Relaxed structures from a DFT study of an O vacancy near the interface of GeO2 on Ge(001)

They can include metastable forms and reference structures, such as a clean host or a free molecule. Learned potentials proposed many of the starting structures, and made any amorphous part.

A periodic cell (Ge124H6O62, charge +2), relaxed in r2SCAN:
192
Lattice="11.3532 0 0 0 11.3532 0 0.4811 -0.3806 28.5721" pbc="T T T"
O 4.939 4.869 0.001
H 4.371 9.091 0.042
O 6.294 11.13 0.355
O 3.106 2.805 0.73
O 8.596 8.2 0.745
H 11.066 5.35 0.975
Ge 7.234 1.101 1.157
Ge 1.927 1.639 1.406
Ge 4.264 3.993 1.397
Ge 2.033 7.48 1.394
Ge 9.746 9.412 1.379
Ge 7.388 7.081 1.49
Ge 3.888 9.175 1.483
Ge 10.125 4.297 1.551
Ge 5.873 2.628 2.635
Ge 2.946 5.564 2.722
Ge 0.148 8.35 2.723
Ge 8.615 11.147 2.692
Ge 3.004 11.164 2.682
Ge 0.155 2.715 2.759
Ge 5.734 8.305 2.825
Ge 8.629 5.56 2.943
Ge 4.457 1.221 4.117
Ge 10.07 1.228 4.109
Ge 7.192 4.051 4.194
Ge 1.529 4.165 4.184
Ge 1.507 9.848 4.158
Ge 7.17 9.804 4.168
Ge 4.383 6.869 4.252
Ge 10.123 6.969 4.25
Ge 3.003 2.696 5.52
Ge 8.664 2.66 5.57
Ge 2.948 8.385 5.573
Ge 8.643 8.414 5.58
Ge 0.1 11.222 5.609
Ge 5.82 11.221 5.631
Ge 0.149 5.541 5.667
Ge 5.786 5.455 5.652
Ge 1.547 1.315 6.973
Ge 7.245 1.285 7.04
Ge 10.053 4.107 7.022
Ge 7.225 6.968 6.987
Ge 4.369 9.803 7.013
Ge 10.034 9.815 7.048
Ge 4.361 4.076 7.061
Ge 1.558 6.981 7.053
Ge 2.951 -0.105 8.405
Ge 0.141 2.716 8.438
Ge 8.635 5.561 8.414
Ge 5.806 8.388 8.427
Ge 5.815 2.694 8.462
Ge 2.967 5.549 8.469
Ge 11.469 8.393 8.452
Ge 8.64 11.239 8.485
Ge 7.221 4.169 9.847
Ge 1.548 9.832 9.838
Ge 4.356 1.297 9.862
Ge 10.077 1.314 9.885
Ge 1.534 4.136 9.894
Ge 4.401 6.983 9.875
Ge 10.037 6.972 9.868
Ge 7.197 9.822 9.89
Ge 5.741 -0.11 11.297
Ge 11.506 -0.12 11.279
Ge 2.977 2.73 11.316
Ge 8.659 2.79 11.261
Ge 5.805 5.558 11.298
Ge 11.46 5.568 11.296
Ge 2.983 8.442 11.264
Ge 8.624 8.399 11.302
Ge 7.147 1.42 12.609
Ge 1.574 1.272 12.726
Ge 1.553 7.025 12.654
Ge 7.191 6.984 12.733
Ge 10.078 9.83 12.69
Ge 4.377 4.181 12.758
Ge 10.056 4.171 12.757
Ge 4.341 9.845 12.781
Ge 8.578 -0.01 13.909
Ge 11.522 2.704 14.103
Ge 2.937 5.642 14.126
Ge 11.537 8.409 14.127
Ge 5.799 2.776 14.194
Ge 8.635 5.627 14.175
Ge 5.753 8.394 14.167
Ge 2.944 -0.095 14.278
Ge 10.002 1.282 15.398
Ge 7.262 9.899 15.35
Ge 1.565 4.164 15.506
Ge 7.223 4.233 15.632
Ge 10.131 7.002 15.569
Ge 4.441 1.307 15.674
Ge 4.25 7.083 15.677
Ge 1.498 9.806 15.725
Ge 9.112 8.97 16.608
Ge 10.848 10.809 16.744
Ge 8.897 2.922 16.834
Ge 5.979 -0.144 16.916
Ge 3.266 3.097 16.939
Ge 11.295 5.308 16.91
Ge 5.593 5.528 16.997
Ge 2.913 8.478 17.303
O 10.044 4.141 17.37
O 4.512 4.229 17.527
H 6.873 0.703 17.82
H 0.531 5.696 18.248
O 8.336 8.714 18.227
O 10.886 0.273 18.345
O 8.386 2.23 18.409
Ge 4.619 9.871 18.425
O 2.465 2.735 18.494
O 6.013 6.343 18.592
O 2.087 7.479 18.606
O 3.877 -0.135 19.324
O 10.669 7.559 19.465
Ge 9.219 8.522 19.72
O 5.475 8.926 19.718
O 1.129 9.795 19.733
O 6.958 4.17 19.777
Ge 6.39 7.469 19.834
Ge 0.975 8.059 19.828
Ge 8.355 3.078 19.919
Ge 11.141 10.911 19.901
Ge 2.717 3.291 20.117
O 9.851 3.915 20.178
O 4.014 4.483 20.325
O 9.718 10.022 20.465
O 7.955 7.675 20.601
O 1.318 4.151 20.699
Ge 5.65 4.545 20.859
Ge 3.933 0.451 20.95
O 11.614 0.842 20.959
O 2.986 1.894 21.123
O 8.074 2.009 21.275
O 5.598 0.773 21.402
Ge 11.078 4.016 21.4
O 5.891 6.319 21.37
O 1.321 7.61 21.492
O 3.278 10.588 22.026
O 10.764 5.556 22.149
Ge 6.582 1.977 22.189
O 5.918 3.611 22.304
O 5.35 8.661 22.468
Ge 11.376 1.163 22.658
O 10.916 2.848 22.685
Ge 0.458 6.777 22.767
Ge 5.748 7.087 23.067
O 10.164 0.057 23.205
Ge 4.159 9.709 23.221
O 1.402 0.949 23.71
O 3.623 2.734 23.709
O 6.927 1.561 23.827
O 4.452 6.221 23.841
O 10.749 7.729 23.821
O 1.669 6.181 23.886
H 4.115 3.438 24.149
O 3.038 8.722 24.124
O 7.072 7.238 24.179
O 4.992 10.774 24.313
O 7.965 10.369 24.444
Ge 3.042 7.022 24.541
Ge 6.574 0.068 24.648
Ge 2.289 2.126 24.645
Ge 9.518 -0.208 24.808
O 1.274 3.474 25.071
O 10.468 5.36 25.381
Ge 10.37 7.093 25.407
O 10.499 9.905 25.589
H 9.425 1.034 25.665
Ge 7.184 7.6 25.926
O 2.986 1.284 25.997
Ge 11.502 4.178 26.172
O 8.919 7.656 26.172
O 6.509 0.502 26.336
O 3.049 6.837 26.272
O 6.353 9.034 26.526
O 11.655 7.689 26.634
O 1.816 9.981 26.595
O 6.465 6.259 26.759
O 10.509 2.922 26.861
Ge 11.53 9.518 26.911
Ge 2.739 0.025 27.148
O 1.077 5.058 27.381
Ge 5.989 10.558 27.378
Ge 1.8 6.65 27.505
O 8.099 4.152 27.62
O 4.27 10.741 27.671
Ge 9.366 3.089 28.228
Ge 6.931 5.343 28.205
O 8.662 1.475 28.424
O 1.752 0.6 28.465
O 10.903 9.816 28.481

A periodic cell (Ge124H6O62), relaxed in r2SCAN:
192
Lattice="11.3532 0 0 0 11.3532 0 0.4811 -0.3806 28.5721" pbc="T T T"
O 5.04 4.836 0.073
H 4.394 9.175 0.069
O 5.883 0.425 0.551
O 3.176 2.829 0.782
O 8.643 8.191 0.815
H 11.12 5.434 1.065
Ge 7.225 1.328 1.288
Ge 1.975 1.651 1.38
Ge 2.017 7.513 1.353
Ge 9.764 9.45 1.399
Ge 4.298 4.035 1.465
Ge 3.893 9.186 1.494
Ge 10.171 4.356 1.58
Ge 7.437 7.093 1.598
Ge 0.195 2.733 2.744
Ge 2.945 5.624 2.719
Ge 0.182 8.403 2.741
Ge 3.05 11.191 2.682
Ge 8.601 11.195 2.677
Ge 5.914 2.771 2.791
Ge 5.749 8.339 2.853
Ge 8.699 5.595 3.025
Ge 4.489 1.256 4.141
Ge 10.087 1.257 4.096
Ge 1.562 4.187 4.181
Ge 7.189 9.843 4.18
Ge 1.544 9.896 4.169
Ge 7.245 4.143 4.307
Ge 4.396 6.898 4.265
Ge 10.189 7.018 4.29
Ge 3.029 2.723 5.53
Ge 8.708 2.682 5.599
Ge 2.972 8.418 5.582
Ge 8.674 8.452 5.588
Ge 0.12 11.258 5.607
Ge 5.803 5.526 5.705
Ge 0.199 5.561 5.684
Ge 5.847 11.25 5.651
Ge 1.572 1.341 6.974
Ge 10.097 4.13 7.036
Ge 7.257 7.017 7.01
Ge 4.401 9.822 7.021
Ge 7.281 1.304 7.054
Ge 4.39 4.098 7.074
Ge 1.6 7.001 7.066
Ge 10.067 9.845 7.053
Ge 2.975 -0.089 8.399
Ge 0.178 2.732 8.447
Ge 8.663 5.581 8.411
Ge 5.836 8.417 8.444
Ge 8.673 -0.1 8.497
Ge 5.846 2.71 8.465
Ge 3.002 5.566 8.484
Ge 0.143 8.408 8.451
Ge 7.257 4.18 9.842
Ge 1.581 9.841 9.833
Ge 4.388 1.301 9.852
Ge 10.118 1.323 9.886
Ge 1.57 4.146 9.898
Ge 4.44 6.994 9.882
Ge 10.064 6.983 9.863
Ge 7.233 9.83 9.898
Ge 8.695 2.793 11.249
Ge 5.769 -0.112 11.286
Ge 11.541 -0.121 11.278
Ge 3.011 2.726 11.306
Ge 5.843 5.56 11.294
Ge 11.482 5.572 11.282
Ge 3.011 8.448 11.26
Ge 8.656 8.399 11.305
Ge 7.192 1.4 12.578
Ge 1.572 7.023 12.63
Ge 1.614 1.267 12.719
Ge 4.416 4.168 12.736
Ge 10.091 4.168 12.746
Ge 7.224 6.98 12.733
Ge 10.117 9.823 12.689
Ge 4.373 9.846 12.774
Ge 8.615 -0.021 13.899
Ge 5.845 2.737 14.143
Ge 11.555 2.693 14.086
Ge 2.951 5.622 14.073
Ge 11.572 8.397 14.125
Ge 8.667 5.607 14.165
Ge 5.771 8.382 14.154
Ge 2.98 -0.1 14.277
Ge 7.297 9.879 15.327
Ge 10.053 1.262 15.388
Ge 1.613 4.141 15.478
Ge 7.256 4.167 15.577
Ge 4.254 7.032 15.613
Ge 10.166 6.976 15.561
Ge 4.503 1.298 15.651
Ge 1.545 9.788 15.724
Ge 9.153 8.953 16.576
Ge 10.875 10.767 16.727
Ge 8.952 2.899 16.819
Ge 6.012 -0.178 16.896
Ge 3.311 3.072 16.916
Ge 11.35 5.288 16.89
Ge 5.631 5.472 16.864
O 10.108 4.114 17.348
Ge 2.95 8.433 17.278
O 4.471 4.285 17.532
H 6.912 0.675 17.79
O 6.429 6.486 18.09
H 0.604 5.682 18.216
O 8.425 8.841 18.196
O 10.768 0.136 18.356
O 8.5 2.166 18.371
O 2.436 2.514 18.353
Ge 4.687 9.778 18.379
O 2.087 7.495 18.587
O 3.894 11.088 19.262
O 10.696 7.513 19.395
O 6.725 3.906 19.52
O 5.554 8.795 19.57
Ge 6.341 7.241 19.68
Ge 9.189 8.389 19.699
Ge 0.977 8.042 19.84
O 1.082 9.787 19.778
Ge 8.222 3.03 19.86
Ge 11.019 10.81 19.938
Ge 2.524 2.965 20.041
O 3.812 4.099 20.284
O 9.574 4.051 20.265
O 7.936 7.428 20.425
O 1.072 3.838 20.453
O 9.676 9.845 20.556
Ge 5.47 4.412 20.661
O 5.493 6.148 20.75
Ge 3.868 0.24 20.93
O 11.355 0.819 20.941
O 2.702 1.539 21.024
O 7.986 1.915 21.181
O 5.488 0.795 21.289
Ge 10.936 3.983 21.35
O 1.347 7.57 21.483
O 3.373 10.299 21.958
Ge 6.494 1.948 22.114
O 10.868 5.535 22.12
O 5.886 3.594 22.155
O 5.471 8.353 22.44
Ge 11.243 1.159 22.649
O 10.788 2.844 22.668
Ge 0.552 6.735 22.807
Ge 4.346 9.436 23.152
O 10.054 0.066 23.263
Ge 6.213 6.943 23.446
O 3.53 2.737 23.566
O 1.296 0.946 23.672
O 6.898 1.515 23.739
H 3.869 3.607 23.826
O 10.782 7.69 23.819
O 1.741 6.154 23.934
O 4.585 6.072 23.954
O 3.117 8.631 24.119
O 4.971 10.771 24.138
Ge 3.224 6.934 24.536
Ge 6.496 0.057 24.611
Ge 2.245 2.116 24.554
O 7.923 10.382 24.595
Ge 9.466 -0.183 24.887
O 6.144 8.163 24.932
O 1.253 3.46 25.056
O 10.453 5.361 25.393
Ge 10.317 7.095 25.393
O 10.452 9.901 25.622
H 9.444 1.054 25.754
O 2.967 1.273 25.901
O 8.853 7.622 26.119
Ge 11.514 4.197 26.157
O 6.397 0.605 26.281
O 3.057 6.85 26.312
Ge 7.11 7.934 26.311
O 1.78 9.992 26.589
O 11.612 7.681 26.664
O 10.532 2.946 26.888
Ge 11.51 9.503 26.911
Ge 2.74 0.029 27.071
O 6.467 6.503 27.095
O 1.068 5.059 27.398
O 6.913 9.315 27.409
Ge 1.788 6.662 27.469
Ge 5.995 10.81 27.519
O 8.178 4.287 27.635
O 4.243 10.659 27.553
Ge 9.409 3.188 28.243
Ge 6.991 5.398 28.332
O 1.815 0.661 28.421
O 8.666 1.603 28.513
O 10.936 9.826 28.507

A periodic cell (Ge124H6O62, charge +2), relaxed in r2SCAN:
192
Lattice="11.3532 0 0 0 11.3532 0 0.4811 -0.3806 28.5721" pbc="T T T"
O 5.039 4.837 0.062
H 4.404 9.162 0.055
O 5.899 0.398 0.563
O 3.174 2.833 0.785
O 8.637 8.202 0.81
H 11.124 5.441 1.065
Ge 7.228 1.331 1.273
Ge 2.012 7.516 1.333
Ge 1.967 1.657 1.368
Ge 9.763 9.456 1.384
Ge 4.298 4.04 1.451
Ge 3.893 9.186 1.476
Ge 10.167 4.361 1.558
Ge 7.433 7.096 1.575
Ge 0.187 2.743 2.736
Ge 2.941 5.637 2.711
Ge 0.182 8.404 2.734
Ge 3.05 11.192 2.67
Ge 8.607 11.205 2.675
Ge 5.914 2.773 2.785
Ge 5.75 8.345 2.843
Ge 8.695 5.597 3.01
Ge 4.487 1.259 4.122
Ge 10.089 1.265 4.087
Ge 1.559 4.195 4.162
Ge 1.541 9.9 4.153
Ge 7.189 9.851 4.161
Ge 7.243 4.149 4.293
Ge 4.398 6.905 4.251
Ge 10.183 7.021 4.269
Ge 3.027 2.73 5.526
Ge 8.709 2.689 5.598
Ge 2.969 8.425 5.578
Ge 8.671 8.456 5.584
Ge 0.122 11.262 5.603
Ge 5.845 11.255 5.647
Ge 5.803 5.534 5.702
Ge 0.2 5.572 5.679
Ge 1.572 1.346 6.963
Ge 7.278 1.31 7.042
Ge 10.1 4.138 7.023
Ge 7.257 7.021 7
Ge 4.4 9.827 7.009
Ge 10.065 9.852 7.038
Ge 4.389 4.106 7.061
Ge 1.6 7.009 7.056
Ge 2.975 -0.082 8.405
Ge 8.667 5.589 8.417
Ge 5.835 8.422 8.447
Ge 8.672 -0.096 8.501
Ge 0.178 2.737 8.451
Ge 5.843 2.718 8.47
Ge 3.001 5.572 8.487
Ge 0.142 8.419 8.456
Ge 4.387 1.31 9.848
Ge 7.255 4.189 9.837
Ge 1.578 9.852 9.829
Ge 10.115 1.33 9.88
Ge 1.569 4.153 9.892
Ge 4.435 7.005 9.877
Ge 10.065 6.995 9.858
Ge 7.231 9.837 9.892
Ge 5.769 -0.102 11.299
Ge 11.537 -0.111 11.294
Ge 3.006 2.732 11.323
Ge 8.689 2.8 11.263
Ge 5.843 5.573 11.307
Ge 11.486 5.583 11.296
Ge 8.656 8.408 11.318
Ge 3.008 8.458 11.276
Ge 7.194 1.402 12.584
Ge 1.573 7.032 12.638
Ge 1.613 1.27 12.726
Ge 4.418 4.175 12.735
Ge 10.089 4.178 12.743
Ge 7.222 6.996 12.737
Ge 10.121 9.823 12.694
Ge 4.37 9.859 12.776
Ge 8.615 -0.02 13.927
Ge 11.554 2.709 14.11
Ge 2.957 5.63 14.1
Ge 5.845 2.743 14.164
Ge 8.668 5.617 14.186
Ge 5.768 8.393 14.179
Ge 11.575 8.402 14.151
Ge 2.977 -0.091 14.303
Ge 7.283 9.893 15.35
Ge 10.053 1.274 15.396
Ge 1.603 4.162 15.491
Ge 7.251 4.181 15.58
Ge 10.158 6.99 15.578
Ge 4.246 7.056 15.627
Ge 4.5 1.307 15.663
Ge 1.542 9.799 15.738
Ge 9.141 8.967 16.609
Ge 8.941 2.904 16.846
Ge 10.868 10.787 16.759
Ge 6.004 -0.162 16.931
Ge 3.3 3.086 16.944
Ge 11.344 5.302 16.93
Ge 5.632 5.492 16.895
O 10.105 4.116 17.343
Ge 2.945 8.448 17.315
O 4.466 4.303 17.53
H 6.911 0.698 17.808
O 6.417 6.505 18.117
O 8.415 8.841 18.221
H 0.592 5.673 18.263
O 10.767 0.157 18.377
O 8.482 2.175 18.387
O 2.43 2.53 18.372
Ge 4.682 9.796 18.42
O 2.071 7.495 18.588
O 3.888 -0.244 19.287
O 10.69 7.522 19.398
O 6.725 3.925 19.535
O 5.554 8.808 19.596
Ge 6.342 7.255 19.715
Ge 9.19 8.399 19.727
O 1.08 9.793 19.761
Ge 8.217 3.043 19.884
Ge 0.968 8.051 19.852
Ge 11.025 10.823 19.961
Ge 2.521 2.993 20.064
O 3.82 4.122 20.272
O 9.584 4.052 20.256
O 1.074 3.874 20.459
O 7.936 7.443 20.456
O 9.682 9.857 20.572
Ge 5.471 4.422 20.682
O 5.505 6.161 20.789
Ge 3.862 0.271 20.955
O 11.368 0.831 20.958
O 2.697 1.567 21.042
O 7.983 1.93 21.203
O 5.487 0.809 21.308
Ge 10.935 3.998 21.359
O 1.344 7.588 21.492
O 3.357 10.329 21.978
Ge 6.492 1.961 22.137
O 10.851 5.556 22.115
O 5.883 3.609 22.176
O 5.438 8.375 22.434
Ge 11.24 1.172 22.666
O 10.794 2.86 22.678
Ge 0.54 6.746 22.809
Ge 4.324 9.466 23.169
O 10.042 0.083 23.268
Ge 6.151 6.978 23.433
O 3.539 2.721 23.563
O 1.287 0.951 23.693
O 6.893 1.532 23.762
H 3.898 3.579 23.833
O 10.777 7.702 23.823
O 4.572 6.088 23.945
O 1.732 6.16 23.932
O 3.112 8.642 24.137
O 4.973 10.77 24.17
Ge 3.204 6.942 24.54
Ge 6.498 0.072 24.63
Ge 2.253 2.118 24.56
O 7.919 10.391 24.611
Ge 9.466 -0.176 24.894
O 6.178 8.156 24.907
O 1.283 3.478 25.062
O 10.459 5.364 25.385
Ge 10.322 7.097 25.395
O 10.452 9.899 25.619
H 9.451 1.053 25.771
O 2.98 1.276 25.906
Ge 11.52 4.199 26.147
O 8.861 7.618 26.134
O 6.393 0.616 26.301
O 3.058 6.841 26.313
Ge 7.123 7.931 26.308
O 1.79 9.989 26.594
O 11.618 7.685 26.666
O 10.536 2.944 26.873
Ge 11.515 9.51 26.904
Ge 2.74 0.033 27.071
O 6.457 6.501 27.073
O 1.053 5.063 27.405
O 6.893 9.306 27.398
Ge 1.778 6.66 27.459
Ge 5.989 10.81 27.524
O 8.177 4.29 27.617
O 4.238 10.671 27.587
Ge 9.408 3.19 28.218
Ge 6.987 5.397 28.305
O 1.805 0.667 28.417
O 8.663 1.607 28.502
O 10.94 9.832 28.502

A periodic cell (Ge124H6O62, charge -2), relaxed in r2SCAN:
192
Lattice="11.3532 0 0 0 11.3532 0 0.4811 -0.3806 28.5721" pbc="T T T"
O 5.02 4.926 0.219
H 4.465 9.257 0.227
O 5.858 0.428 0.497
O 8.699 8.197 0.828
O 3.222 2.839 0.878
H 11.226 5.365 1.004
Ge 7.246 1.267 1.246
Ge 2.149 7.308 1.344
Ge 9.924 9.364 1.421
Ge 2.033 1.636 1.451
Ge 4.327 4.049 1.599
Ge 10.258 4.33 1.575
Ge 7.509 7.109 1.643
Ge 3.901 9.091 1.627
Ge 8.687 11.139 2.643
Ge 3.123 11.159 2.727
Ge 0.263 2.729 2.803
Ge 5.987 2.725 2.803
Ge 0.345 8.289 2.76
Ge 3.027 5.614 2.926
Ge 5.828 8.332 2.922
Ge 8.794 5.582 3.028
Ge 10.138 1.23 4.107
Ge 4.546 1.237 4.179
Ge 7.286 9.827 4.209
Ge 1.594 9.864 4.197
Ge 1.638 4.141 4.283
Ge 7.333 4.116 4.31
Ge 10.274 7.005 4.317
Ge 4.533 6.862 4.372
Ge 3.098 2.679 5.598
Ge 8.781 2.66 5.617
Ge 3.052 8.401 5.604
Ge 8.756 8.43 5.62
Ge 0.185 11.242 5.627
Ge 0.258 5.54 5.732
Ge 5.922 11.23 5.671
Ge 5.941 5.498 5.77
Ge 1.634 1.304 7.024
Ge 4.471 9.802 7.045
Ge 7.344 1.292 7.076
Ge 4.471 4.083 7.103
Ge 10.161 4.105 7.072
Ge 1.672 6.992 7.09
Ge 7.362 6.997 7.069
Ge 10.138 9.833 7.079
Ge 3.041 11.232 8.432
Ge 8.735 -0.113 8.516
Ge 0.245 2.713 8.478
Ge 5.91 2.693 8.495
Ge 3.074 5.556 8.502
Ge 8.751 5.561 8.459
Ge 0.215 8.397 8.474
Ge 5.903 8.395 8.467
Ge 4.447 1.284 9.872
Ge 10.177 1.309 9.91
Ge 1.632 4.141 9.915
Ge 7.318 4.167 9.867
Ge 4.498 6.985 9.908
Ge 10.143 6.969 9.893
Ge 1.645 9.821 9.865
Ge 7.291 9.818 9.914
Ge 0.242 -0.138 11.299
Ge 5.826 -0.126 11.302
Ge 3.063 2.713 11.315
Ge 8.755 2.784 11.269
Ge 5.9 5.548 11.312
Ge 0.199 5.565 11.314
Ge 3.066 8.432 11.292
Ge 8.716 8.386 11.313
Ge 7.248 1.39 12.585
Ge 1.658 1.265 12.731
Ge 4.459 4.158 12.739
Ge 1.621 7.021 12.666
Ge 7.284 6.972 12.741
Ge 10.163 9.806 12.705
Ge 10.144 4.162 12.765
Ge 4.422 9.842 12.789
Ge 8.661 -0.035 13.907
Ge 0.241 2.683 14.106
Ge 5.89 2.728 14.133
Ge 2.994 5.607 14.082
Ge 8.722 5.606 14.183
Ge 0.251 8.388 14.157
Ge 5.826 8.374 14.151
Ge 3.022 -0.099 14.28
Ge 7.334 9.874 15.331
Ge 10.085 1.249 15.404
Ge 1.642 4.142 15.49
Ge 4.547 1.301 15.64
Ge 7.288 4.16 15.562
Ge 4.303 7.027 15.591
Ge 10.201 6.968 15.613
Ge 1.57 9.809 15.725
Ge 9.18 8.961 16.599
Ge 8.947 2.871 16.814
Ge 5.665 5.466 16.842
Ge 10.903 10.776 16.771
Ge 6.027 -0.191 16.89
Ge 3.349 3.067 16.894
Ge 11.368 5.25 16.929
Ge 2.974 8.42 17.215
O 10.13 4.056 17.347
O 4.488 4.299 17.521
H 6.916 0.639 17.81
O 6.497 6.482 18.047
O 8.408 8.9 18.206
O 8.42 2.136 18.346
O 2.478 2.46 18.313
H 0.606 5.574 18.279
Ge 4.671 9.776 18.343
O 10.747 0.152 18.401
O 2.063 7.441 18.453
O 3.853 11.071 19.224
O 10.659 7.503 19.256
O 6.614 3.872 19.462
O 5.578 8.807 19.513
Ge 6.349 7.25 19.627
O 1.081 9.737 19.63
Ge 0.954 7.994 19.703
Ge 9.183 8.38 19.683
Ge 8.106 2.996 19.832
Ge 2.475 2.952 19.992
Ge 11.05 10.767 19.954
O 9.474 3.995 20.201
O 3.683 4.179 20.225
O 0.948 3.712 20.322
O 7.932 7.412 20.4
Ge 5.359 4.439 20.584
O 5.436 6.173 20.65
O 9.722 9.788 20.582
Ge 3.812 0.213 20.898
O 11.45 0.696 21.021
O 2.718 1.569 21.009
O 7.865 1.92 21.186
O 5.433 0.757 21.264
Ge 10.849 3.906 21.274
O 1.3 7.505 21.329
O 10.788 5.491 21.942
O 3.281 10.278 21.905
Ge 6.352 1.979 22.09
O 5.756 3.624 22.074
O 5.421 8.415 22.373
O 10.675 2.771 22.59
Ge 0.417 6.729 22.646
Ge 11.286 1.133 22.708
Ge 4.243 9.416 23.127
Ge 6.086 6.934 23.343
O 10.195 -0.012 23.41
O 10.549 7.701 23.481
O 3.484 2.93 23.638
O 4.43 6.022 23.587
O 1.383 1.087 23.663
O 6.636 1.629 23.752
H 3.796 3.831 23.821
O 1.581 6.152 23.777
O 2.999 8.563 24.014
O 4.807 10.77 24.129
Ge 3.125 6.839 24.362
O 7.777 10.541 24.448
Ge 6.304 0.128 24.592
Ge 2.193 2.313 24.622
Ge 9.238 0.089 24.88
O 5.801 8.025 24.906
O 1.072 3.587 24.997
Ge 10.093 7.219 25.118
O 10.266 5.482 25.244
H 8.998 1.51 25.33
O 8.579 7.812 25.685
O 2.893 1.504 26.006
Ge 11.381 4.417 26.11
O 3.04 6.524 26.07
Ge 6.9 7.919 26.208
O 11.305 8.022 26.153
O 9.968 10.551 26.194
O 6.226 0.632 26.27
O 1.497 10.346 26.337
O 10.456 3.095 26.831
Ge 11.313 9.671 26.817
Ge 2.593 0.152 27.056
O 6.484 6.476 27.101
O 0.849 5.363 27.306
Ge 1.776 6.953 27.266
O 6.716 9.318 27.275
O 4.07 10.676 27.519
Ge 5.829 10.815 27.499
O 8.126 4.272 27.742
Ge 9.42 3.198 28.259
Ge 6.983 5.438 28.408
O 1.782 0.717 28.505
O 8.694 1.594 28.503
O 11.194 9.643 28.551
